Relaxed surfaces of Bi5Ru2O12 (C2/m)

Miller indices refer to the conventional cell with roughly a = 12.9 Å, b = 6.0 Å, c = 7.6 Å, beta = 107.1°. A slab's termination, or an adsorbate's site, needn't be the most stable one. Unless it was free, the lattice is the bulk crystal's, which may come from another functional.

A (11-2) slab with H added as an adsorbate (20 Bi, 1 H, 48 O and 8 Ru atoms, net moment 3 μB), relaxed in r2SCAN with the first 38 atoms held:
77
Lattice="7.0513 0 0 0.0337 12.1679 0 0 0 26.4067" pbc="T T F"
O 1.503 2.499 6.033
O 6.071 1.498 6.093
O 1.79 11.992 6.143
O 5.253 5.838 6.687
Ru 0.5 0.867 6.832
O 2.339 7.626 6.882
Bi 4.885 3.788 7.092
Bi 0.809 6.098 7.131
Bi 4.487 7.714 7.27
Bi 1.227 9.676 7.264
O 6.582 11.439 7.331
Bi 4.374 12.023 7.271
O 2.677 4.53 7.535
Ru 1.647 2.798 7.83
O 3.354 10.168 7.935
O 6.963 3.848 8.016
O 6.856 7.909 7.996
O 3.398 1.799 8.057
O 0.694 1.244 8.615
O 3.98 6.804 9.132
O 4.682 4.031 9.302
O 1.195 5.993 9.309
O 1.108 9.944 9.396
O 4.724 12.086 9.419
Ru 2.993 5.105 9.475
O 2.001 3.41 9.748
Bi 3.187 10.357 10.249
Bi 3.673 1.789 10.329
Bi 6.72 4.116 10.289
Bi 0.356 7.902 10.277
Bi 6.954 12.142 10.473
O 2.16 0.184 10.93
O 5.16 8.868 10.882
O 6.169 1.937 11.045
O 5.878 6.173 11.125
Ru 4.16 7.115 11.125
O 2.502 8.149 11.112
O 3.178 5.422 11.479
O 6.457 11.146 12.562
O 3.766 10.394 12.748
O 0.052 8.389 12.805
Ru 5.415 9.408 12.781
O 3.399 2.455 12.898
O 0.413 4.211 12.991
O 4.402 7.633 13.035
Bi 2.658 4.431 13.44
Bi 2.911 0.364 13.641
Bi 5.978 2.659 13.626
Bi 2.208 8.667 13.595
Bi 6.444 6.252 13.651
O 0.673 1.171 14.198
O 4.877 4.52 14.535
O 1.532 6.659 14.505
Ru 6.742 11.597 14.47
O 5.035 0.467 14.628
O 1.411 10.692 14.614
O 5.714 9.888 14.723
O 1.847 3.415 15.453
O 2.725 0.645 15.899
O 6.299 2.682 15.918
O 6.293 6.54 15.906
O 2.725 8.72 15.906
Ru 1.004 1.733 16.136
O 0.037 12.158 16.408
Bi 5.296 4.609 16.647
Bi 1.318 7.062 16.633
Bi 5.178 8.946 16.551
Bi 4.784 0.7 16.839
Bi 1.836 10.58 16.797
O 3.027 5.279 17.089
O 0.251 9.065 17.062
O 4.351 10.776 17.198
Ru 2.181 3.61 17.258
O 3.858 2.858 17.367
O 1.267 1.987 17.972
O 0.518 4.572 17.96
H 0.186 3.931 18.602

A (11-2) slab with H added as an adsorbate (20 Bi, 1 H, 48 O and 8 Ru atoms, net moment 3 μB), relaxed in r2SCAN with the first 38 atoms held:
77
Lattice="7.0513 0 0 0.0337 12.1679 0 0 0 26.4067" pbc="T T F"
O 1.503 2.499 6.033
O 6.071 1.498 6.093
O 1.79 11.992 6.143
O 5.253 5.838 6.687
Ru 0.5 0.867 6.832
O 2.339 7.626 6.882
Bi 4.885 3.788 7.092
Bi 0.809 6.098 7.131
Bi 4.487 7.714 7.27
Bi 1.227 9.676 7.264
O 6.582 11.439 7.331
Bi 4.374 12.023 7.271
O 2.677 4.53 7.535
Ru 1.647 2.798 7.83
O 3.354 10.168 7.935
O 6.963 3.848 8.016
O 6.856 7.909 7.996
O 3.398 1.799 8.057
O 0.694 1.244 8.615
O 3.98 6.804 9.132
O 4.682 4.031 9.302
O 1.195 5.993 9.309
O 1.108 9.944 9.396
O 4.724 12.086 9.419
Ru 2.993 5.105 9.475
O 2.001 3.41 9.748
Bi 3.187 10.357 10.249
Bi 3.673 1.789 10.329
Bi 6.72 4.116 10.289
Bi 0.356 7.902 10.277
Bi 6.954 12.142 10.473
O 2.16 0.184 10.93
O 5.16 8.868 10.882
O 6.169 1.937 11.045
O 5.878 6.173 11.125
Ru 4.16 7.115 11.125
O 2.502 8.149 11.112
O 3.178 5.422 11.479
O 6.405 11.108 12.434
O 0.037 8.383 12.782
Ru 5.425 9.402 12.783
O 3.714 10.348 12.779
O 3.407 2.409 12.896
O 0.362 4.168 12.963
O 4.429 7.65 13.024
Bi 2.619 4.381 13.446
Bi 2.83 0.239 13.627
Bi 5.871 2.557 13.59
Bi 6.408 6.159 13.642
Bi 2.182 8.617 13.612
O 0.496 0.942 14.169
Ru 6.594 11.405 14.436
O 4.906 4.447 14.473
O 1.445 6.581 14.479
O 4.865 0.307 14.612
O 1.336 10.512 14.598
O 5.606 9.705 14.778
O 1.73 3.077 15.278
O 2.592 0.474 15.91
O 6.084 2.525 15.909
O 6.265 6.359 15.945
O 2.742 8.6 15.899
Ru 0.821 1.521 16.071
O 2.981 5.02 16.426
O 6.919 11.986 16.369
Bi 5.189 4.491 16.62
Bi 1.307 6.832 16.617
Bi 5.107 8.781 16.629
Bi 4.634 0.548 16.813
Bi 1.749 10.396 16.766
Ru 2.017 3.456 17.04
O 0.209 8.869 17.025
O 4.336 10.648 17.232
O 3.544 2.881 17.762
O 0.804 4.489 17.833
O 1.067 1.849 18.043
H 0.289 2.283 18.427

A (11-2) slab (20 Bi, 48 O and 8 Ru atoms), relaxed in HSE06+D4 with the first 38 atoms held:
76
Lattice="7.0513 0 0 0.0337 12.1679 0 0 0 26.4067" pbc="T T F"
O 1.503 2.499 6.033
O 6.071 1.498 6.093
O 1.79 11.992 6.143
O 5.253 5.838 6.687
Ru 0.5 0.867 6.832
O 2.339 7.626 6.882
Bi 4.885 3.788 7.092
Bi 0.809 6.098 7.131
Bi 4.487 7.714 7.27
Bi 1.227 9.676 7.264
O 6.582 11.439 7.331
Bi 4.374 12.023 7.271
O 2.677 4.53 7.535
Ru 1.647 2.798 7.83
O 3.354 10.168 7.935
O 6.963 3.848 8.016
O 6.856 7.909 7.996
O 3.398 1.799 8.057
O 0.694 1.244 8.615
O 3.98 6.804 9.132
O 4.682 4.031 9.302
O 1.195 5.993 9.309
O 1.108 9.944 9.396
O 4.724 12.086 9.419
Ru 2.993 5.105 9.475
O 2.001 3.41 9.748
Bi 3.187 10.357 10.249
Bi 3.673 1.789 10.329
Bi 6.72 4.116 10.289
Bi 0.356 7.902 10.277
Bi 6.954 12.142 10.473
O 2.16 0.184 10.93
O 5.16 8.868 10.882
O 6.169 1.937 11.045
O 5.878 6.173 11.125
Ru 4.16 7.115 11.125
O 2.502 8.149 11.112
O 3.178 5.422 11.479
O 6.412 11.113 12.397
O 3.359 2.416 12.821
O 7.07 8.391 12.767
Ru 5.418 9.4 12.754
O 3.737 10.347 12.751
O 0.34 4.166 12.925
O 4.427 7.652 13.017
Bi 2.624 4.363 13.391
Bi 5.904 2.58 13.526
Bi 2.837 0.252 13.564
Bi 6.394 6.178 13.596
Bi 2.175 8.621 13.572
O 0.497 0.948 14.092
O 4.869 4.445 14.404
O 1.423 6.605 14.433
Ru 6.601 11.442 14.37
O 4.874 0.324 14.536
O 1.329 10.542 14.53
O 5.639 9.777 14.731
O 1.793 3.086 15.238
O 2.589 0.519 15.808
O 6.174 2.566 15.774
O 2.709 8.62 15.848
O 6.244 6.339 15.903
Ru 0.853 1.555 16.011
O 6.904 12.002 16.293
Bi 5.197 4.514 16.522
O 2.991 5.067 16.473
Bi 1.317 6.851 16.54
Bi 5.115 8.844 16.547
Bi 4.663 0.559 16.713
Bi 1.704 10.412 16.677
Ru 2.002 3.483 17.006
O 0.193 8.897 16.951
O 4.355 10.694 17.15
O 3.458 2.868 17.738
O 0.773 4.502 17.703
O 1.003 1.838 17.778

A (11-2) slab with H added as an adsorbate (20 Bi, 1 H, 48 O and 8 Ru atoms, net moment 1 μB), relaxed in HSE06+D4 with the first 38 atoms held:
77
Lattice="7.0513 0 0 0.0337 12.1679 0 0 0 26.4067" pbc="T T F"
O 1.503 2.499 6.033
O 6.071 1.498 6.093
O 1.79 11.992 6.143
O 5.253 5.838 6.687
Ru 0.5 0.867 6.832
O 2.339 7.626 6.882
Bi 4.885 3.788 7.092
Bi 0.809 6.098 7.131
Bi 4.487 7.714 7.27
Bi 1.227 9.676 7.264
O 6.582 11.439 7.331
Bi 4.374 12.023 7.271
O 2.677 4.53 7.535
Ru 1.647 2.798 7.83
O 3.354 10.168 7.935
O 6.963 3.848 8.016
O 6.856 7.909 7.996
O 3.398 1.799 8.057
O 0.694 1.244 8.615
O 3.98 6.804 9.132
O 4.682 4.031 9.302
O 1.195 5.993 9.309
O 1.108 9.944 9.396
O 4.724 12.086 9.419
Ru 2.993 5.105 9.475
O 2.001 3.41 9.748
Bi 3.187 10.357 10.249
Bi 3.673 1.789 10.329
Bi 6.72 4.116 10.289
Bi 0.356 7.902 10.277
Bi 6.954 12.142 10.473
O 2.16 0.184 10.93
O 5.16 8.868 10.882
O 6.169 1.937 11.045
O 5.878 6.173 11.125
Ru 4.16 7.115 11.125
O 2.502 8.149 11.112
O 3.178 5.422 11.479
O 6.415 11.1 12.376
O 3.745 10.336 12.731
O 0.024 8.385 12.789
Ru 5.414 9.403 12.753
O 3.312 2.389 12.858
O 0.398 4.095 12.945
O 4.442 7.644 13.025
Bi 2.824 0.275 13.504
Bi 5.913 2.616 13.509
Bi 2.566 4.332 13.476
Bi 6.394 6.258 13.597
Bi 2.187 8.629 13.565
O 0.5 0.962 13.978
Ru 6.597 11.45 14.343
O 4.928 4.46 14.448
O 1.45 6.595 14.437
O 4.869 0.347 14.5
O 1.32 10.555 14.515
O 5.643 9.797 14.736
O 1.885 3.246 15.509
O 2.551 0.586 15.766
O 6.301 2.536 15.776
O 6.167 6.644 15.818
O 2.702 8.679 15.849
Ru 0.849 1.569 15.863
O 6.904 12.032 16.249
Bi 5.264 4.753 16.527
Bi 1.395 6.977 16.54
O 3.24 5.478 16.584
Bi 5.161 8.89 16.588
Bi 4.649 0.612 16.653
Bi 1.713 10.492 16.666
O 0.196 9.03 17.044
O 4.33 10.786 17.12
Ru 2.268 3.845 17.223
O 1.289 2.087 17.771
O 3.792 3.202 17.82
O 0.984 4.802 17.918
H 0.531 2.275 18.33

A (111) slab (30 Bi, 72 O and 12 Ru atoms, net moment 2 μB), relaxed in r2SCAN:
114
Lattice="11.6807 0 0 3.6495 11.6078 0 0 0 26.9563" pbc="T T F"
O 8.405 2.524 7.22
Bi 4.819 4.694 7.359
O 5.207 2.488 7.487
O 6.72 6.56 7.538
O 11.068 1.521 7.621
Bi 3.249 1.608 7.74
O 2.903 3.775 7.822
Ru 9.582 1.981 8.384
O 6.982 9.301 8.36
Ru 5.791 7.821 8.51
O 4.182 6.352 8.75
O 8.476 0.605 9.015
O 4.581 0.644 9.253
O 9.674 3.552 9.322
O 5.745 4.324 9.308
Bi 6.223 2.143 9.411
Bi 8.114 5.802 9.354
O 4.509 9.056 9.359
Bi 8.817 9.641 9.356
Bi 4.058 11.306 9.443
Bi 1.289 4.04 9.516
O 2.138 1.681 9.611
O 9.222 7.561 9.631
Bi 14.113 7.98 9.617
O 12.68 6.162 9.653
O 13.896 10.253 9.922
O 6.255 6.866 10.161
O 10.54 1.176 10.389
Ru 4.694 5.587 10.52
O 3.103 4.389 10.658
O 11.104 10.343 10.792
Ru 12.687 11.501 10.788
Bi 3.409 0.769 11.228
O 7.808 10.044 11.2
O 5.072 2.431 11.314
Bi 11.199 6.61 11.278
O 3.657 7.196 11.286
O 4.956 11.086 11.375
O 11.822 4.261 11.525
O 8.719 5.429 11.48
O 12.842 8.232 11.503
O 8.126 1.407 11.564
Bi 9.82 3.068 11.633
Bi 5.646 8.923 11.687
O 5.635 5.133 12.16
Ru 4.127 3.949 12.298
Ru 11.894 9.788 12.439
O 13.453 10.982 12.536
O 10.438 8.432 12.801
O 2.783 2.555 12.863
Bi 6.633 1.673 13.302
O 3.055 5.245 13.343
Bi 7.696 5.664 13.346
Bi 2.607 7.478 13.303
O 11.003 2.173 13.366
O 12.038 6.269 13.384
O 6.969 8.351 13.526
O 4.309 9.044 13.491
Bi 11.659 0.116 13.643
O 4.584 0.567 13.597
O 8.32 3.596 13.643
O 10.868 11.1 13.563
Bi 12.674 4.125 13.662
Bi 8.678 9.905 13.681
O 4.895 3.247 14.032
O 12.467 8.941 14.17
O 9.455 6.401 14.519
Ru 11.027 7.584 14.543
Ru 3.52 1.896 14.606
O 2.023 0.688 14.783
Bi 9.545 2.672 15.261
Bi 5.616 8.529 15.294
O 7.416 1.51 15.4
O 11.203 4.333 15.409
O 10.601 0.42 15.511
O 2.632 3.369 15.543
O 10.116 9.162 15.488
O 3.528 7.395 15.745
O 7.629 10.26 15.732
Bi 11.795 10.767 15.688
Bi 4.309 5.039 15.772
O 6.356 6.403 15.752
Ru 10.339 5.921 16.234
O 11.895 7.025 16.187
O 4.5 1.42 16.289
Ru 2.962 0.267 16.474
O 8.894 4.537 16.772
O 5.057 10.612 16.848
O 9.08 7.176 17.133
O 13.704 9.89 17.304
O 10.388 11.237 17.33
Bi 6.501 1.779 17.427
O 5.574 4.121 17.371
Bi 8.889 9.474 17.382
Bi 1.327 3.743 17.545
Bi 11.137 0.091 17.644
O 1.901 1.547 17.613
Bi 2.499 7.8 17.59
O 8.98 2.118 17.677
O 3.185 5.275 17.676
Bi 7.222 6.293 17.663
O 6.822 8.419 17.771
O 10.905 5.161 17.99
O 7.08 11.129 18.266
Ru 9.686 3.738 18.382
Ru 5.48 9.689 18.507
O 11.206 2.715 18.559
O 4.308 8.185 18.6
O 4.68 2.104 19.177
Bi 4.389 4.253 19.208
O 2.372 3.446 19.456
O 4.502 10.906 19.456
Bi 2.78 1.243 19.608
O 8.853 4.103 19.779
